Relaxed structures from a DFT study of these cases:
- a 2-atom Ta cluster on monolayer WSe2
- a single Ta adatom on monolayer WSe2
- a 3-atom Ta cluster on monolayer WSe2
- a 4-atom Ta cluster on monolayer WSe2
- a 5-atom Ta cluster on monolayer WSe2
- a 6-atom Ta cluster on monolayer WSe2

They can include metastable forms and reference structures, such as a clean host or a free molecule. Learned potentials proposed many of the starting structures, and made any amorphous part.

A slab (Se32Ta5W16, net moment 1 μB), relaxed in r2SCAN+rVV10:
53
Lattice="13.1976 0 0 6.5988 11.4295 0 0 0 21.8" pbc="T T F"
Se 1.691 0.957 1.927
Se 8.178 0.995 1.85
Se 11.612 0.976 1.861
Se 3.324 3.806 1.947
Se 9.913 3.815 1.933
Se 13.223 3.822 1.934
Se 8.258 6.643 1.937
Se 14.874 6.618 1.904
Se 13.194 9.534 1.914
Se 16.505 9.511 1.853
Se 4.94 0.952 1.964
Se 6.603 3.835 1.965
Se 4.944 6.721 2.03
Se 11.568 6.674 1.959
Se 6.562 9.479 2.003
Se 9.933 9.522 1.953
W 9.861 0.027 3.425
W 14.88 8.568 3.52
W 0.032 0.028 3.564
W 6.619 0 3.585
W 8.273 2.842 3.589
W 1.66 2.861 3.602
W 4.96 2.857 3.628
W 11.582 2.856 3.578
W 6.635 5.728 3.642
W 9.909 5.711 3.615
W 13.226 5.717 3.611
W 16.481 5.696 3.615
W 8.309 8.527 3.592
W 11.592 8.576 3.622
W 9.899 11.419 3.635
W 18 8.653 3.72
Se 11.493 0.854 5.208
Se 6.654 9.547 5.195
Se 4.974 0.94 5.277
Se 8.285 0.915 5.264
Se 1.627 0.96 5.3
Se 3.301 3.796 5.287
Se 6.635 3.795 5.279
Se 9.935 3.789 5.257
Se 13.205 3.798 5.278
Se 4.931 6.637 5.31
Se 8.282 6.665 5.303
Se 11.576 6.659 5.276
Se 14.886 6.713 5.267
Se 9.922 9.509 5.296
Se 13.294 9.544 5.306
Ta 16.05 9.919 5.586
Ta 17.874 8.67 7.011
Ta 17.73 11.209 7.543
Ta 0.407 0.691 7.741
Ta 6.891 9.76 7.687
Se 15.877 9.588 8.325

A slab (Se32Ta5W16, net moment 1 μB), relaxed in PBEsol:
53
Lattice="13.0828 0 0 6.5414 11.33 0 0 0 21.6103" pbc="T T F"
Se 1.643 0.948 1.919
Se 4.915 0.935 1.938
Se 3.278 3.785 1.939
Se 6.545 3.774 1.948
Se 9.807 3.78 1.932
Se 13.077 3.796 1.903
Se 11.454 6.63 1.946
Se 14.72 6.616 1.946
Se 6.547 9.396 1.946
Se 16.35 9.435 1.945
Se 8.18 0.936 1.966
Se 11.466 0.922 1.975
Se 4.903 6.623 1.956
Se 8.182 6.642 2.016
Se 9.77 9.412 2.027
Se 13.076 9.445 1.959
W 3.271 0.019 3.614
W 4.906 2.821 3.615
W 8.186 2.837 3.628
W 11.467 2.873 3.595
W 14.689 2.86 3.586
W 6.513 5.651 3.629
W 9.862 5.654 3.621
W 13.083 5.664 3.612
W 16.349 5.67 3.624
W 11.467 8.49 3.648
W 14.717 8.496 3.628
W 17.971 8.514 3.636
W 6.608 11.271 3.601
W 13.077 11.325 3.636
W 16.346 11.29 3.628
W 8.114 8.527 3.705
Se 8.186 0.942 5.3
Se 1.636 0.962 5.254
Se 4.895 0.952 5.303
Se 11.503 0.961 5.274
Se 3.255 3.767 5.281
Se 6.529 3.757 5.298
Se 9.838 3.759 5.302
Se 13.085 3.778 5.299
Se 8.186 6.498 5.303
Se 4.896 6.615 5.31
Se 11.468 6.604 5.316
Se 14.713 6.602 5.295
Se 13.097 9.442 5.318
Se 16.329 9.436 5.329
Se 6.389 9.523 5.46
Se 9.896 9.512 5.464
Ta 8.084 8.473 6.908
Ta 12.175 1.093 7.758
Ta 1.487 1.198 7.791
Ta 9.312 10.38 7.961
Ta 6.73 10.227 8.309

A slab (Se32Ta5W16, net moment 1 μB), relaxed in rev-vdW-DF2:
53
Lattice="13.2181 0 0 6.609 11.4472 0 0 0 21.8338" pbc="T T F"
Se 1.67 0.969 1.933
Se 4.973 0.949 1.965
Se 8.265 0.948 2.002
Se 11.565 0.949 1.994
Se 3.313 3.825 1.969
Se 6.617 3.809 1.987
Se 9.915 3.82 1.991
Se 13.203 3.831 1.95
Se 4.959 6.678 1.976
Se 8.267 6.685 2.028
Se 11.567 6.691 1.986
Se 14.866 6.683 1.983
Se 6.615 9.509 1.981
Se 9.886 9.519 2.044
Se 13.209 9.538 1.994
Se 16.503 9.536 1.958
W 0.053 -0.001 3.621
W 3.308 0.026 3.647
W 14.847 2.887 3.627
W 18.13 8.593 3.649
W 4.955 2.85 3.656
W 8.269 2.863 3.678
W 11.589 2.884 3.661
W 6.592 5.709 3.674
W 9.949 5.724 3.676
W 13.213 5.721 3.661
W 16.522 5.729 3.66
W 8.228 8.578 3.718
W 11.577 8.576 3.688
W 14.871 8.588 3.669
W 13.212 11.441 3.675
W 16.521 11.401 3.665
Se 1.654 0.973 5.294
Se 3.292 3.812 5.331
Se 14.869 6.672 5.343
Se 8.273 0.943 5.351
Se 4.947 0.96 5.351
Se 11.623 0.951 5.366
Se 6.594 3.795 5.352
Se 9.935 3.803 5.361
Se 13.228 3.815 5.357
Se 8.259 6.584 5.378
Se 4.947 6.69 5.351
Se 11.583 6.676 5.374
Se 13.227 9.538 5.366
Se 16.506 9.531 5.377
Se 6.503 9.607 5.36
Se 9.964 9.613 5.499
Ta 8.071 8.636 7.011
Ta 12.339 1.144 7.906
Ta 1.536 1.211 7.88
Ta 9.402 10.476 8.047
Ta 6.845 10.425 8.598

A slab (Se32Ta5W16, net moment 1 μB), relaxed in PBEsol:
53
Lattice="13.0828 0 0 6.5414 11.33 0 0 0 21.6103" pbc="T T F"
Se 9.769 3.791 1.894
Se 13.126 3.791 1.894
Se 8.169 6.614 1.948
Se 11.447 6.604 1.94
Se 14.725 6.614 1.948
Se 9.813 9.436 1.932
Se 13.082 9.436 1.932
Se 1.629 0.936 1.974
Se 4.906 0.946 1.955
Se 8.183 0.936 1.974
Se 11.447 0.917 2.002
Se 3.268 3.77 1.977
Se 6.544 3.771 1.977
Se 4.906 6.617 1.966
Se 6.534 9.452 1.982
Se 16.361 9.452 1.982
W 11.447 2.926 3.536
W 4.906 2.821 3.643
W 8.207 2.83 3.638
W 14.688 2.83 3.639
W 6.545 5.675 3.636
W 9.81 5.652 3.608
W 13.085 5.652 3.608
W 16.35 5.675 3.636
W 8.202 8.503 3.62
W 11.447 8.5 3.614
W 14.693 8.503 3.62
W 9.822 11.303 3.619
W 13.073 11.303 3.619
W 4.906 8.499 3.652
W 6.579 11.318 3.667
W 16.316 11.318 3.667
Se 4.906 0.925 5.302
Se 11.447 1.091 5.278
Se 3.259 3.78 5.302
Se 6.553 3.78 5.302
Se 9.849 3.773 5.31
Se 13.045 3.774 5.31
Se 4.906 6.597 5.322
Se 8.198 6.607 5.296
Se 11.447 6.605 5.276
Se 14.697 6.607 5.296
Se 9.825 9.429 5.308
Se 13.07 9.429 5.307
Se 1.718 0.955 5.373
Se 8.094 0.955 5.372
Se 6.557 9.388 5.361
Se 16.338 9.387 5.361
Ta 9.958 0.078 7.106
Ta 12.936 0.078 7.107
Ta 11.447 2.112 7.643
Ta 17.989 9.535 8.026
Ta 11.446 0.255 9.364

A slab (Se32Ta5W16, net moment 1 μB), relaxed in rev-vdW-DF2:
53
Lattice="13.2181 0 0 6.609 11.4472 0 0 0 21.8338" pbc="T T F"
Se 9.875 3.829 1.933
Se 13.257 3.829 1.933
Se 1.656 0.95 1.996
Se 8.258 0.95 1.996
Se 11.566 0.935 2.019
Se 4.957 0.955 1.99
Se 3.303 3.809 2.009
Se 6.611 3.809 2.009
Se 4.957 6.681 1.994
Se 8.254 6.681 1.979
Se 11.566 6.672 1.974
Se 14.878 6.681 1.979
Se 6.607 9.546 2.004
Se 9.916 9.535 1.966
Se 13.215 9.535 1.966
Se 16.525 9.546 2.004
W 11.566 2.943 3.583
W 13.222 5.713 3.65
W 4.957 2.851 3.684
W 8.288 2.856 3.678
W 14.844 2.856 3.678
W 6.612 5.733 3.675
W 9.909 5.713 3.65
W 16.52 5.733 3.676
W 4.957 8.587 3.681
W 8.286 8.589 3.659
W 11.566 8.588 3.656
W 14.845 8.589 3.659
W 6.648 11.442 3.688
W 9.921 11.423 3.662
W 13.211 11.423 3.662
W 16.483 11.442 3.688
Se 11.566 1.072 5.338
Se 8.279 6.676 5.347
Se 11.566 6.672 5.327
Se 14.852 6.676 5.347
Se 4.957 0.936 5.353
Se 1.718 0.957 5.416
Se 8.195 0.957 5.416
Se 3.293 3.818 5.352
Se 6.62 3.818 5.352
Se 9.944 3.814 5.353
Se 13.188 3.814 5.353
Se 4.957 6.671 5.364
Se 6.621 9.502 5.386
Se 9.925 9.526 5.356
Se 13.207 9.526 5.356
Se 16.51 9.502 5.385
Ta 10.077 0.05 7.242
Ta 13.055 0.051 7.242
Ta 11.565 2.104 7.748
Ta 18.175 9.629 8.207
Ta 11.565 0.275 9.508

A slab (Se32Ta6W16, net moment 2 μB), relaxed in r2SCAN+rVV10:
54
Lattice="13.1976 0 0 6.5988 11.4295 0 0 0 21.8" pbc="T T F"
Se 4.912 0.978 1.983
Se 8.273 0.971 1.99
Se 11.564 0.958 2.019
Se 3.277 3.821 2
Se 6.609 3.814 1.99
Se 9.902 3.806 2.028
Se 13.208 3.792 2.024
Se 8.246 6.645 1.983
Se 11.55 6.63 1.978
Se 4.945 6.665 2
Se 14.85 6.67 1.988
Se 6.565 9.542 1.98
Se 13.216 9.523 1.953
Se 16.495 9.524 1.985
Se 9.866 9.556 1.995
Se 1.666 0.941 2.057
W 6.577 0.017 3.595
W 4.945 2.894 3.647
W 8.191 8.554 3.622
W 11.545 8.561 3.584
W 1.669 2.873 3.692
W 8.236 2.866 3.68
W 11.551 2.856 3.695
W 6.595 5.711 3.661
W 9.893 5.722 3.675
W 13.22 5.715 3.66
W 16.488 5.724 3.668
W 14.854 8.567 3.654
W 18.136 8.573 3.661
W 6.586 11.398 3.686
W 9.937 11.428 3.701
W 16.512 11.409 3.657
Se 8.232 0.911 5.311
Se 11.537 0.941 5.348
Se 3.315 3.828 5.349
Se 6.588 3.817 5.347
Se 13.204 3.827 5.35
Se 4.944 6.671 5.327
Se 8.242 6.68 5.334
Se 11.579 6.709 5.325
Se 14.842 6.686 5.344
Se 9.895 9.36 5.314
Se 6.589 9.499 5.34
Se 13.16 9.539 5.29
Se 16.483 9.517 5.339
Se 1.639 0.952 5.372
Se 5.095 1.035 5.372
Se 9.892 3.82 5.351
Ta 10.089 11.304 7.07
Ta 12.305 9.981 7.65
Ta 9.803 8.775 7.793
Ta 7.709 0.328 7.882
Ta 5.557 1.308 7.897
Ta 11.724 7.412 7.904

A slab (Se32Ta6W16), relaxed in r2SCAN+rVV10:
54
Lattice="13.1976 0 0 6.5988 11.4295 0 0 0 21.8" pbc="T T F"
Se 1.652 0.942 2.01
Se 4.943 0.937 1.976
Se 11.551 0.934 1.974
Se 8.248 0.951 1.984
Se 3.308 3.808 2.007
Se 6.611 3.821 1.973
Se 9.884 3.821 1.973
Se 13.188 3.806 2.004
Se 4.958 6.672 2.009
Se 8.248 6.671 2.02
Se 11.541 6.672 2.011
Se 14.849 6.675 2.008
Se 6.602 9.524 2.02
Se 9.896 9.527 2.021
Se 13.184 9.527 1.976
Se 16.512 9.528 1.975
W 1.647 2.847 3.648
W 4.989 2.837 3.633
W 11.506 2.835 3.63
W 8.247 2.86 3.649
W 14.848 8.615 3.635
W 13.194 11.428 3.649
W 16.499 11.427 3.649
W 3.317 0.01 3.674
W 13.181 0.01 3.67
W 3.309 5.722 3.653
W 6.597 5.692 3.669
W 9.898 5.693 3.669
W 13.189 5.718 3.651
W 8.249 8.572 3.689
W 11.564 8.583 3.67
W 18.128 8.581 3.669
Se 4.971 0.958 5.331
Se 8.247 0.952 5.307
Se 11.528 0.957 5.327
Se 3.369 3.766 5.349
Se 6.606 3.79 5.331
Se 9.891 3.79 5.328
Se 13.126 3.765 5.348
Se 8.249 6.651 5.334
Se 6.586 9.533 5.335
Se 9.912 9.53 5.339
Se 13.21 9.54 5.33
Se 16.485 9.54 5.331
Se 1.65 0.937 5.371
Se 4.968 6.678 5.37
Se 11.533 6.678 5.368
Se 14.846 6.753 5.358
Ta 14.845 3.074 7.124
Ta 13.368 5.607 7.12
Ta 16.333 5.615 7.121
Ta 2.956 3.993 9.161
Ta 13.538 3.993 9.164
Ta 14.845 6.278 9.15

A slab (Se32Ta6W16, net moment 2 μB), relaxed in r2SCAN+rVV10:
54
Lattice="13.1976 0 0 6.5988 11.4295 0 0 0 21.8" pbc="T T F"
Se 6.606 9.51 1.904
Se 1.66 0.971 1.996
Se 4.967 0.968 2.008
Se 8.231 0.965 2.004
Se 11.543 0.962 1.988
Se 3.295 3.809 2.022
Se 6.598 3.81 2.026
Se 9.902 3.805 2.019
Se 13.196 3.823 2.002
Se 4.94 6.64 1.996
Se 8.253 6.632 1.966
Se 11.553 6.67 2.018
Se 14.835 6.658 1.999
Se 9.923 9.529 1.991
Se 13.194 9.525 2.019
Se 16.466 9.533 1.99
W 8.234 8.549 3.599
W 4.971 8.582 3.601
W 6.603 11.377 3.603
W 3.318 0.011 3.652
W 6.602 0.005 3.687
W 9.883 0.019 3.653
W 4.946 2.859 3.691
W 8.25 2.852 3.686
W 11.574 2.867 3.67
W 14.824 2.88 3.674
W 6.618 5.731 3.67
W 9.895 5.722 3.671
W 13.201 5.714 3.685
W 16.468 5.722 3.674
W 14.836 8.54 3.669
W 11.553 8.57 3.683
Se 1.636 0.916 5.322
Se 11.576 0.908 5.324
Se 6.603 3.827 5.347
Se 9.91 3.812 5.339
Se 4.947 6.731 5.346
Se 8.25 6.698 5.337
Se 11.543 6.666 5.349
Se 6.606 9.485 5.254
Se 9.852 9.54 5.324
Se 16.527 9.524 5.307
Se 4.943 0.949 5.351
Se 8.256 0.951 5.354
Se 3.289 3.818 5.351
Se 13.194 3.814 5.363
Se 14.845 6.668 5.366
Se 13.204 9.519 5.35
Ta 6.61 9.413 7.825
Ta 11.987 0.231 7.91
Ta 1.334 0.373 7.879
Ta 4.92 7.399 7.921
Ta 17.104 9.557 7.861
Ta 9.239 9.801 7.944

A slab (Se32Ta6W16, net moment 2 μB), relaxed in r2SCAN+rVV10:
54
Lattice="13.1976 0 0 6.5988 11.4295 0 0 0 21.8" pbc="T T F"
Se 1.636 0.948 2.02
Se 4.937 0.936 1.979
Se 8.252 0.915 1.96
Se 11.549 0.939 2.01
Se 3.282 3.818 1.999
Se 6.583 3.807 1.959
Se 9.92 3.823 1.959
Se 13.208 3.814 1.993
Se 4.936 6.681 2.019
Se 8.245 6.691 1.971
Se 11.579 6.685 1.978
Se 14.859 6.667 2.032
Se 6.586 9.539 2.016
Se 9.892 9.525 2.007
Se 13.205 9.518 2.017
Se 16.509 9.512 2.026
W 4.926 2.836 3.635
W 8.254 2.831 3.583
W 11.561 2.859 3.646
W 6.607 5.715 3.634
W 9.914 5.75 3.619
W 3.301 0.001 3.67
W 6.588 0.015 3.657
W 9.885 0.003 3.667
W 13.192 -0.001 3.694
W 14.84 2.861 3.675
W 3.307 5.698 3.693
W 13.192 5.709 3.673
W 4.969 8.581 3.698
W 8.228 8.585 3.663
W 11.544 8.566 3.669
W 14.856 8.574 3.693
Se 1.655 0.956 5.346
Se 4.949 0.96 5.337
Se 8.245 0.987 5.331
Se 3.31 3.788 5.346
Se 6.615 3.787 5.259
Se 9.883 3.83 5.255
Se 13.187 3.803 5.346
Se 8.254 6.64 5.319
Se 11.539 6.664 5.337
Se 14.844 6.659 5.349
Se 9.892 9.523 5.335
Se 13.19 9.538 5.337
Se 11.511 0.98 5.373
Se 4.993 6.627 5.387
Se 6.61 9.528 5.373
Se 16.5 9.535 5.359
Ta 6.916 3.678 7.825
Ta 9.565 3.967 7.843
Ta 10.739 1.666 7.931
Ta 5.732 5.981 7.931
Ta 8.09 6.068 7.909
Ta 8.387 1.541 7.95

A slab (Se32Ta6W16, net moment 2 μB), relaxed in r2SCAN+rVV10:
54
Lattice="13.1976 0 0 6.5988 11.4295 0 0 0 21.8" pbc="T T F"
Se 8.239 0.947 2.005
Se 11.557 0.947 2.006
Se 1.662 0.964 1.974
Se 4.937 0.964 1.973
Se 3.299 3.81 2.016
Se 6.594 3.813 2.011
Se 9.898 3.82 2.006
Se 13.203 3.813 2.011
Se 4.949 6.667 2.017
Se 8.232 6.672 1.974
Se 11.564 6.672 1.974
Se 14.848 6.667 2.016
Se 6.595 9.508 1.974
Se 9.898 9.524 1.981
Se 13.201 9.508 1.974
Se 16.497 9.519 2.011
W 3.299 0.002 3.648
W 9.898 5.76 3.634
W 8.247 8.571 3.649
W 11.55 8.571 3.649
W 6.638 11.407 3.634
W 13.159 11.407 3.634
W 1.65 2.837 3.669
W 4.949 2.836 3.669
W 8.245 2.859 3.653
W 11.553 2.86 3.653
W 3.299 5.715 3.684
W 6.617 5.725 3.669
W 13.18 5.725 3.669
W 4.967 8.582 3.669
W 14.829 8.582 3.669
W 16.496 11.425 3.653
Se 1.658 0.933 5.33
Se 4.94 0.933 5.331
Se 3.299 3.796 5.335
Se 4.961 6.674 5.335
Se 8.261 6.684 5.331
Se 11.535 6.684 5.331
Se 14.835 6.674 5.335
Se 6.62 9.527 5.331
Se 9.898 9.525 5.31
Se 13.176 9.527 5.331
Se 8.17 0.907 5.359
Se 11.626 0.908 5.359
Se 6.586 3.817 5.369
Se 13.211 3.818 5.369
Se 9.899 3.899 5.359
Se 16.497 9.51 5.369
Ta 9.898 0.203 7.115
Ta 8.425 2.755 7.116
Ta 11.37 2.754 7.117
Ta 8.588 1.148 9.161
Ta 11.205 1.148 9.164
Ta 9.897 3.414 9.164

A slab (Se32Ta6W16, net moment 2 μB), relaxed in PBEsol:
54
Lattice="13.0828 0 0 6.5414 11.33 0 0 0 21.6103" pbc="T T F"
Se 11.439 0.956 1.944
Se 8.179 6.573 1.927
Se 6.546 9.43 1.875
Se 9.839 9.443 1.944
Se 16.323 9.452 1.949
Se 1.646 0.963 1.952
Se 4.927 0.961 1.964
Se 8.161 0.955 1.967
Se 3.267 3.774 1.98
Se 6.542 3.778 1.99
Se 9.816 3.773 1.982
Se 13.079 3.787 1.965
Se 4.9 6.58 1.952
Se 11.451 6.613 1.98
Se 14.704 6.598 1.953
Se 13.076 9.442 1.978
W 3.29 0.005 3.613
W 9.804 0.019 3.624
W 11.469 2.836 3.642
W 14.696 2.85 3.642
W 6.558 5.685 3.643
W 9.806 5.674 3.641
W 16.326 5.677 3.636
W 4.918 8.5 3.57
W 8.172 8.475 3.566
W 14.708 8.463 3.633
W 6.541 11.295 3.572
W 6.542 0.003 3.655
W 4.903 2.833 3.659
W 8.181 2.827 3.656
W 13.088 5.664 3.652
W 11.449 8.498 3.654
Se 6.55 9.407 5.218
Se 1.628 0.905 5.292
Se 4.894 0.936 5.327
Se 8.185 0.94 5.331
Se 11.477 0.898 5.312
Se 3.26 3.789 5.321
Se 6.546 3.792 5.323
Se 9.823 3.78 5.318
Se 13.08 3.78 5.339
Se 8.179 6.649 5.32
Se 11.444 6.607 5.325
Se 14.721 6.61 5.343
Se 4.902 6.676 5.327
Se 13.092 9.433 5.323
Se 16.382 9.437 5.283
Se 9.762 9.461 5.31
Ta 1.364 0.351 7.835
Ta 6.558 9.326 7.766
Ta 16.949 9.459 7.816
Ta 11.891 0.231 7.881
Ta 4.883 7.311 7.878
Ta 9.174 9.672 7.889

A slab (Se32Ta6W16, net moment 2 μB), relaxed in rev-vdW-DF2:
54
Lattice="13.2181 0 0 6.609 11.4472 0 0 0 21.8338" pbc="T T F"
Se 6.614 9.528 1.905
Se 1.665 0.972 1.982
Se 4.977 0.97 1.996
Se 8.246 0.965 1.998
Se 11.556 0.967 1.975
Se 3.302 3.815 2.009
Se 6.609 3.816 2.019
Se 9.917 3.811 2.011
Se 13.214 3.826 1.992
Se 4.949 6.649 1.984
Se 8.264 6.643 1.957
Se 11.569 6.679 2.007
Se 14.857 6.666 1.983
Se 9.939 9.542 1.973
Se 13.214 9.541 2.005
Se 16.493 9.549 1.98
W 4.969 8.587 3.609
W 8.258 8.562 3.605
W 6.608 11.414 3.609
W 3.324 0.005 3.654
W 6.611 0.003 3.692
W 9.904 0.019 3.664
W 4.954 2.862 3.697
W 8.265 2.856 3.695
W 11.588 2.868 3.68
W 14.849 2.882 3.678
W 6.626 5.742 3.68
W 9.909 5.732 3.678
W 13.223 5.723 3.689
W 16.494 5.735 3.675
W 14.858 8.55 3.669
W 11.569 8.585 3.686
Se 1.644 0.919 5.338
Se 6.618 9.506 5.264
Se 16.548 9.534 5.331
Se 4.948 0.947 5.373
Se 11.596 0.911 5.355
Se 8.267 0.951 5.378
Se 3.293 3.826 5.369
Se 6.613 3.832 5.37
Se 9.924 3.82 5.365
Se 13.217 3.82 5.384
Se 4.956 6.741 5.374
Se 8.265 6.712 5.363
Se 11.563 6.678 5.37
Se 14.868 6.678 5.387
Se 13.225 9.529 5.369
Se 9.869 9.555 5.354
Ta 6.623 9.446 7.839
Ta 1.377 0.361 7.921
Ta 17.133 9.557 7.901
Ta 12.016 0.233 7.974
Ta 4.956 7.404 7.97
Ta 9.255 9.782 7.986

A slab (Se32Ta6W16, net moment 2 μB), relaxed in PBEsol:
54
Lattice="13.0828 0 0 6.5414 11.33 0 0 0 21.6103" pbc="T T F"
Se 1.647 0.955 1.933
Se 4.894 0.955 1.933
Se 8.161 6.614 1.933
Se 11.463 6.614 1.933
Se 6.538 9.425 1.933
Se 9.812 9.442 1.944
Se 13.086 9.426 1.933
Se 8.169 0.94 1.97
Se 11.454 0.94 1.97
Se 3.271 3.776 1.977
Se 6.534 3.781 1.965
Se 9.812 3.785 1.97
Se 13.091 3.781 1.965
Se 4.907 6.609 1.977
Se 14.717 6.609 1.977
Se 16.354 9.433 1.965
W 3.271 0.003 3.618
W 1.632 2.812 3.637
W 4.909 2.812 3.637
W 8.162 2.841 3.623
W 11.463 2.841 3.623
W 6.56 5.672 3.637
W 9.812 5.709 3.604
W 13.064 5.672 3.637
W 4.922 8.51 3.637
W 8.174 8.496 3.618
W 11.45 8.496 3.618
W 14.702 8.51 3.637
W 6.58 11.308 3.604
W 13.044 11.308 3.604
W 16.353 11.313 3.623
W 3.271 5.665 3.651
Se 1.642 0.926 5.309
Se 4.899 0.926 5.309
Se 8.1 0.9 5.323
Se 11.524 0.9 5.323
Se 3.271 3.762 5.309
Se 9.812 3.865 5.323
Se 4.919 6.617 5.309
Se 8.189 6.624 5.309
Se 11.435 6.624 5.309
Se 14.705 6.617 5.309
Se 6.561 9.445 5.309
Se 9.812 9.442 5.286
Se 13.063 9.444 5.309
Se 6.519 3.789 5.352
Se 13.105 3.79 5.352
Se 16.353 9.416 5.352
Ta 9.812 0.185 7.078
Ta 8.337 2.74 7.078
Ta 11.287 2.74 7.077
Ta 8.507 1.135 9.116
Ta 11.118 1.135 9.115
Ta 9.812 3.396 9.116

A slab (Se32Ta6W16, net moment 2 μB), relaxed in rev-vdW-DF2:
54
Lattice="13.2181 0 0 6.609 11.4472 0 0 0 21.8338" pbc="T T F"
Se 8.252 0.949 1.996
Se 11.575 0.949 1.996
Se 1.665 0.965 1.963
Se 4.944 0.965 1.963
Se 3.305 3.816 2.007
Se 6.6 3.821 1.994
Se 9.914 3.826 1.996
Se 13.228 3.821 1.994
Se 4.957 6.678 2.008
Se 8.245 6.683 1.963
Se 11.582 6.683 1.963
Se 14.87 6.678 2.007
Se 6.606 9.523 1.963
Se 9.914 9.539 1.974
Se 13.221 9.523 1.963
Se 16.523 9.528 1.994
W 9.913 5.77 3.641
W 6.649 11.424 3.641
W 13.178 11.424 3.641
W 3.304 0.003 3.657
W 1.649 2.842 3.675
W 4.96 2.842 3.675
W 8.246 2.87 3.657
W 11.581 2.871 3.657
W 3.304 5.724 3.691
W 6.628 5.731 3.675
W 13.199 5.731 3.675
W 4.973 8.598 3.675
W 8.258 8.584 3.657
W 11.569 8.584 3.657
W 14.855 8.598 3.675
W 16.522 11.43 3.657
Se 9.914 9.539 5.335
Se 1.66 0.936 5.356
Se 4.949 0.936 5.356
Se 8.19 0.913 5.364
Se 11.637 0.913 5.364
Se 3.305 3.801 5.357
Se 6.589 3.827 5.398
Se 13.238 3.827 5.398
Se 9.913 3.898 5.364
Se 4.97 6.685 5.357
Se 8.273 6.693 5.356
Se 11.554 6.693 5.356
Se 14.858 6.685 5.357
Se 6.629 9.542 5.356
Se 13.198 9.542 5.356
Se 16.522 9.517 5.398
Ta 9.914 0.199 7.159
Ta 8.432 2.762 7.158
Ta 11.395 2.762 7.157
Ta 8.596 1.148 9.201
Ta 11.232 1.148 9.201
Ta 9.914 3.43 9.2
